Relaxed structures: P63/mmc WS2(0001) on P63/mmc Na3Sb(0001)

3 cells of WS2(0001) on 1 of Na3Sb(0001), with [01-10] along [11-20]; the film is strained by −3.4% and −3.4% in the plane and +2.4% along its normal. The learned potential PET-MAD placed the film on the substrate, for up to three pairs of terminations. DFT then relaxed up to 6 Å on each side of the interface, with the rest of the substrate held and the rest of the film rigid, and the same atoms of each slab alone.

The interface (15 Na, 24 S, 5 Sb and 12 W atoms), relaxed in r2SCAN+rVV10:
56
Lattice="5.2981 0 0 -2.6491 4.5883 0 0 0 60.48" pbc="T T F"
Na 0.008 3.063 7.073
Sb 2.651 1.532 8.469
Na 0.004 0.002 8.628
Na 0 3.057 10.136
Na 2.649 1.529 11.657
Na 0 0 13.225
Sb 0 3.059 13.225
Na 2.649 1.529 14.792
Na 0 3.059 16.371
Na 0 0 17.938
Sb 2.649 1.529 17.938
Na 0 3.059 19.506
Na 2.649 1.529 21.084
Na 0 0 22.652
Sb 0 3.059 22.652
Na 2.647 1.528 24.244
Na 0.001 3.055 25.797
Sb 2.644 1.526 27.405
Na 2.644 4.585 27.468
Na -0.003 3.051 28.902
S 4.407 1.517 31.331
S 1.763 3.049 31.331
S -0.89 4.582 31.331
W 0.876 1.52 32.939
W 3.527 3.049 32.939
W 0.877 4.578 32.939
S 4.408 1.52 34.544
S 1.761 3.048 34.544
S -0.889 4.58 34.544
S 0.878 1.518 37.68
S 3.527 3.048 37.68
S 0.878 4.577 37.68
W 4.408 1.519 39.279
W 1.759 3.048 39.279
W -0.89 4.578 39.279
S 0.878 1.52 40.88
S 3.527 3.049 40.88
S 0.878 4.579 40.88
S 4.403 1.515 44.031
S 1.754 3.044 44.031
S -0.895 4.574 44.031
W 0.872 1.514 45.629
W 3.521 3.043 45.629
W 0.872 4.573 45.629
S 4.405 1.514 47.227
S 1.756 3.043 47.227
S -0.893 4.573 47.227
S 0.873 1.506 50.296
S 3.522 3.036 50.296
S 0.873 4.565 50.296
W 4.404 1.506 51.896
W 1.754 3.035 51.896
W -0.895 4.564 51.896
S 0.874 1.506 53.496
S 3.523 3.035 53.496
S 0.874 4.565 53.496

The strained slab of P63/mmc WS2(0001) alone (24 S and 12 W atoms), relaxed in r2SCAN+rVV10:
36
Lattice="5.2981 0 0 -2.6491 4.5883 0 0 0 35.84" pbc="T T F"
S 4.397 1.51 6.879
S 1.748 3.039 6.879
S -0.901 4.568 6.879
W 0.863 1.508 8.479
W 3.512 3.038 8.48
W 0.863 4.567 8.48
S 4.395 1.51 10.079
S 1.746 3.039 10.079
S -0.904 4.569 10.079
S 0.864 1.505 13.145
S 3.513 3.035 13.145
S 0.864 4.564 13.145
W 4.394 1.506 14.744
W 1.745 3.035 14.744
W -0.904 4.565 14.744
S 0.864 1.506 16.345
S 3.513 3.036 16.345
S 0.864 4.565 16.345
S 4.389 1.502 19.496
S 1.74 3.031 19.496
S -0.909 4.561 19.496
W 0.858 1.501 21.094
W 3.507 3.03 21.094
W 0.858 4.56 21.094
S 4.391 1.501 22.692
S 1.742 3.03 22.692
S -0.907 4.56 22.692
S 0.859 1.493 25.761
S 3.508 3.022 25.761
S 0.859 4.552 25.761
W 4.389 1.492 27.36
W 1.74 3.022 27.36
W -0.909 4.551 27.36
S 0.86 1.493 28.961
S 3.509 3.022 28.961
S 0.86 4.552 28.961
